Relaxed structures from a DFT study of CH3 adsorbed on α-cristobalite SiO2(101) with 4.9 single silanols per nm²

They can include metastable forms and reference structures, such as a clean host or a free molecule. Learned potentials proposed many of the starting structures, and made any amorphous part.

A slab (CH19O64Si32, net moment 1 μB), relaxed in r2SCAN+rVV10 with the first 40 atoms held:
116
Lattice="12.8567 0 0 -2.0524 12.6918 0 0 0 25" pbc="T T F"
H 7.08 2.814 5
H 3.353 5.987 5
H -0.375 9.16 5
H 8.755 12.333 5
H 1.73 0.184 5.474
H 10.859 3.357 5.474
H 7.132 6.53 5.474
H 3.405 9.703 5.474
O 5.86 1.102 6.332
O 2.133 4.275 6.332
O 11.262 7.448 6.332
O 7.535 10.621 6.332
Si 6.589 2.542 6.355
Si 2.862 5.715 6.355
Si -0.866 8.888 6.355
Si 8.264 12.061 6.355
Si 2.254 0.294 6.843
O 9.267 0.518 6.773
Si 11.383 3.467 6.843
O 5.539 3.691 6.773
Si 7.656 6.64 6.843
O 1.812 6.864 6.773
Si 3.929 9.813 6.843
O 10.941 10.037 6.773
O 0 2.816 6.898
O 9.129 5.989 6.898
O 5.402 9.162 6.898
O 1.675 12.335 6.898
Si 5.232 0.017 7.345
O 2.383 1.84 7.29
Si 1.505 3.19 7.345
O 11.512 5.013 7.29
Si 10.634 6.363 7.345
O 7.785 8.186 7.29
Si 6.907 9.536 7.345
O 4.058 11.358 7.29
O 7.806 2.577 7.414
O 4.078 5.75 7.414
O 0.351 8.923 7.414
O 9.48 12.096 7.414
Si 1.653 8.067 7.85
Si 9.105 1.718 7.853
O 10.407 2.674 7.864
Si 5.378 4.892 7.854
O 6.679 5.848 7.863
O 2.953 9.023 7.862
Si 10.78 11.237 7.851
O -0.776 12.194 7.863
O 5.26 0.668 8.818
O 1.498 3.824 8.832
O 10.649 7.003 8.824
O 6.925 10.18 8.823
O 8.907 1.14 9.348
O 10.594 10.643 9.342
O 5.189 4.32 9.354
O 1.478 7.498 9.352
O 9.173 5.359 10.248
O 5.458 8.536 10.248
O 1.706 11.731 10.221
Si 4.568 0.441 10.251
O 0.03 2.219 10.305
Si 0.835 3.623 10.289
Si 9.965 6.772 10.262
Si 6.247 9.951 10.263
O 3.566 1.664 10.569
O -0.145 4.861 10.628
O 8.954 7.991 10.582
O 5.232 11.163 10.587
Si 9.377 1.355 10.885
Si 5.657 4.54 10.891
Si 1.944 7.747 10.883
Si 11.059 10.88 10.876
O 10.84 0.732 11.136
O 7.125 3.928 11.15
O -0.326 10.276 11.147
O 9.5 2.924 11.244
O 3.401 7.123 11.175
O 2.072 9.319 11.226
O -1.681 12.453 11.207
O 5.774 6.108 11.253
O 5.718 0.445 11.389
Si 12.381 1.124 11.398
O 2.014 3.633 11.401
Si 8.674 4.303 11.38
O 11.115 6.796 11.397
Si 4.956 7.492 11.388
O 7.405 9.972 11.393
Si 1.217 10.681 11.362
Si 3.333 2.762 11.737
Si 8.73 9.109 11.736
Si 4.992 12.28 11.739
O 8.311 0.587 11.833
O 4.598 3.767 11.841
Si -0.39 5.991 11.768
O 0.872 7.003 11.837
O 10.002 10.104 11.826
O 8.911 4.97 12.848
O 1.456 11.368 12.823
O 12.57 1.708 12.898
O 5.201 8.164 12.853
O 3.008 2.008 13.145
H 0.62 1.804 13.213
H 9.796 4.869 13.221
O -0.706 5.34 13.22
H 6.112 8.128 13.178
O 8.38 8.382 13.151
H 2.364 11.325 13.156
O 4.634 11.551 13.152
H 3.33 1.106 13.251
H 8.803 7.537 13.337
H 5.04 10.697 13.332
H 0.044 4.997 13.728
H 2.431 5.527 13.67
C 2.081 5.014 14.554
H 2.27 3.957 14.669
H 1.708 5.591 15.388

A slab (CH19O64Si32, net moment 1 μB), relaxed in r2SCAN+rVV10 with the first 40 atoms held:
116
Lattice="12.8567 0 0 -2.0524 12.6918 0 0 0 25" pbc="T T F"
H 7.08 2.814 5
H 3.353 5.987 5
H -0.375 9.16 5
H 8.755 12.333 5
H 1.73 0.184 5.474
H 10.859 3.357 5.474
H 7.132 6.53 5.474
H 3.405 9.703 5.474
O 5.86 1.102 6.332
O 2.133 4.275 6.332
O 11.262 7.448 6.332
O 7.535 10.621 6.332
Si 6.589 2.542 6.355
Si 2.862 5.715 6.355
Si -0.866 8.888 6.355
Si 8.264 12.061 6.355
Si 2.254 0.294 6.843
O 9.267 0.518 6.773
Si 11.383 3.467 6.843
O 5.539 3.691 6.773
Si 7.656 6.64 6.843
O 1.812 6.864 6.773
Si 3.929 9.813 6.843
O 10.941 10.037 6.773
O 0 2.816 6.898
O 9.129 5.989 6.898
O 5.402 9.162 6.898
O 1.675 12.335 6.898
Si 5.232 0.017 7.345
O 2.383 1.84 7.29
Si 1.505 3.19 7.345
O 11.512 5.013 7.29
Si 10.634 6.363 7.345
O 7.785 8.186 7.29
Si 6.907 9.536 7.345
O 4.058 11.358 7.29
O 7.806 2.577 7.414
O 4.078 5.75 7.414
O 0.351 8.923 7.414
O 9.48 12.096 7.414
Si 9.107 1.721 7.85
O 10.408 2.677 7.863
Si 5.378 4.891 7.851
O 6.678 5.848 7.863
Si 1.65 8.064 7.853
O 2.952 9.02 7.864
Si 10.78 11.238 7.854
O -0.775 12.194 7.863
O 5.248 0.657 8.824
O 1.523 3.834 8.823
O 10.662 7.014 8.818
O 6.9 10.17 8.832
O 5.192 4.297 9.342
O 1.453 7.486 9.348
O 8.933 1.151 9.352
O 10.591 10.666 9.354
O 0.055 2.19 10.248
O 9.16 5.385 10.221
O 1.719 11.705 10.248
Si 4.563 0.426 10.261
Si 0.845 3.605 10.263
Si 9.97 6.787 10.251
O 5.432 8.565 10.305
Si 6.237 9.968 10.289
O 3.552 1.645 10.581
O -0.17 4.818 10.587
O 8.967 8.01 10.569
O 5.257 11.207 10.628
Si 9.398 1.401 10.883
Si 5.657 4.534 10.876
Si 1.922 7.702 10.885
Si 11.059 10.886 10.891
O 7.128 3.93 11.147
O 3.385 7.078 11.136
O 10.856 0.777 11.175
O 9.526 2.973 11.226
O 5.773 6.107 11.207
O 2.045 9.271 11.244
O -0.33 10.275 11.15
O -1.681 12.455 11.254
O 5.713 0.452 11.397
Si 12.41 1.146 11.389
O 2.003 3.627 11.393
Si 8.671 4.335 11.363
O 11.119 6.791 11.389
Si 4.926 7.47 11.398
O 7.415 9.979 11.401
Si 1.22 10.649 11.381
Si 3.328 2.763 11.736
Si -0.411 5.934 11.739
Si 8.735 9.108 11.737
O 8.327 0.656 11.837
O 4.599 3.758 11.826
O 0.856 6.934 11.833
O 9.999 10.113 11.841
Si 5.012 12.337 11.768
O 8.911 5.022 12.824
O 1.457 11.317 12.848
O -0.201 1.818 12.853
O 5.116 8.054 12.897
O 8.41 8.354 13.145
H 0.71 1.782 13.177
O 2.977 2.035 13.151
H 9.819 4.979 13.156
O -0.768 5.205 13.151
H 6.022 8.149 13.213
H 2.343 11.217 13.22
O 4.691 11.686 13.218
H 3.4 1.19 13.336
H -0.362 4.351 13.331
H 8.733 7.452 13.251
H 5.439 11.337 13.727
H 7.822 11.867 13.696
C 7.462 11.342 14.569
H 7.652 10.284 14.673
H 7.076 11.908 15.405

A slab (CH19O64Si32, net moment 1 μB), relaxed in r2SCAN+rVV10 with the first 40 atoms held:
116
Lattice="12.8567 0 0 -2.0524 12.6918 0 0 0 25" pbc="T T F"
H 7.08 2.814 5
H 3.353 5.987 5
H -0.375 9.16 5
H 8.755 12.333 5
H 1.73 0.184 5.474
H 10.859 3.357 5.474
H 7.132 6.53 5.474
H 3.405 9.703 5.474
O 5.86 1.102 6.332
O 2.133 4.275 6.332
O 11.262 7.448 6.332
O 7.535 10.621 6.332
Si 6.589 2.542 6.355
Si 2.862 5.715 6.355
Si -0.866 8.888 6.355
Si 8.264 12.061 6.355
Si 2.254 0.294 6.843
O 9.267 0.518 6.773
Si 11.383 3.467 6.843
O 5.539 3.691 6.773
Si 7.656 6.64 6.843
O 1.812 6.864 6.773
Si 3.929 9.813 6.843
O 10.941 10.037 6.773
O 0 2.816 6.898
O 9.129 5.989 6.898
O 5.402 9.162 6.898
O 1.675 12.335 6.898
Si 5.232 0.017 7.345
O 2.383 1.84 7.29
Si 1.505 3.19 7.345
O 11.512 5.013 7.29
Si 10.634 6.363 7.345
O 7.785 8.186 7.29
Si 6.907 9.536 7.345
O 4.058 11.358 7.29
O 7.806 2.577 7.414
O 4.078 5.75 7.414
O 0.351 8.923 7.414
O 9.48 12.096 7.414
Si 9.106 1.719 7.853
O 10.407 2.675 7.864
Si 5.378 4.892 7.853
O 6.679 5.848 7.863
Si 1.652 8.065 7.854
O 2.952 9.022 7.862
Si 10.78 11.238 7.854
O -0.775 12.194 7.863
O 5.247 0.66 8.823
O 1.519 3.833 8.823
O 10.648 7.005 8.824
O 6.919 10.179 8.824
O 8.916 1.148 9.353
O 5.187 4.316 9.351
O 1.471 7.488 9.352
O 10.589 10.668 9.354
O 0.04 2.188 10.24
O 9.158 5.367 10.239
O 5.435 8.544 10.248
O 1.704 11.72 10.241
Si 4.558 0.436 10.259
Si 0.831 3.603 10.259
Si 9.959 6.776 10.259
Si 6.233 9.954 10.261
O 3.552 1.658 10.579
O -0.185 4.816 10.581
O 8.952 7.998 10.579
O 5.228 11.175 10.584
Si 9.371 1.375 10.892
Si 5.642 4.544 10.889
Si 1.917 7.719 10.895
Si 11.044 10.89 10.894
O 10.839 0.769 11.163
O 7.11 3.936 11.161
O 5.761 6.114 11.242
O 3.386 7.117 11.18
O 2.033 9.293 11.236
O -0.343 10.286 11.164
O 9.487 2.944 11.251
O -1.698 12.458 11.259
O 5.712 0.452 11.394
Si 12.388 1.148 11.384
O 1.985 3.626 11.393
Si 8.657 4.322 11.381
O 11.11 6.789 11.396
Si 4.937 7.493 11.386
O 7.39 9.971 11.393
Si 1.206 10.669 11.379
Si 3.313 2.768 11.738
Si -0.416 5.932 11.736
Si 8.715 9.108 11.737
Si 4.988 12.288 11.74
O 8.307 0.598 11.833
O 4.578 3.771 11.833
O 0.846 6.936 11.82
O 9.982 10.108 11.834
O -0.226 1.835 12.843
O 8.898 5.004 12.842
O 5.2 8.162 12.85
O 1.451 11.349 12.841
O 2.963 2.033 13.149
O 8.361 8.373 13.147
H 0.68 1.79 13.177
H 9.803 4.958 13.178
O -0.753 5.2 13.152
H 6.115 8.127 13.165
H 2.356 11.29 13.178
O 4.637 11.561 13.154
H 3.367 1.176 13.323
H -0.374 4.327 13.306
H 8.758 7.513 13.319
H 5.074 10.727 13.355
H 3.082 8.447 14.226
C 2.066 8.329 14.574
H 1.394 9.173 14.603
H 1.712 7.352 14.865
